Relaxed surfaces of W3Si2 (I4/mmm)

Miller indices refer to the conventional cell with roughly a = 3.2 Å, c = 14.2 Å. A slab's termination, or an adsorbate's site, needn't be the most stable one. Unless it was free, the lattice is the bulk crystal's, which may come from another functional.

A (001) slab (4 Si and 6 W atoms), relaxed in r2SCAN:
10
Lattice="3.1912 0 0 0 3.1912 0 0 0 27.5265" pbc="T T F"
Si 0 0 7.453
W 1.596 1.596 8.626
W 0 0 10.177
W 1.596 1.596 11.814
Si 0 0 13.07
Si 1.596 1.596 14.457
W 0 0 15.713
W 1.596 1.596 17.349
W 0 0 18.9
Si 1.596 1.596 20.073
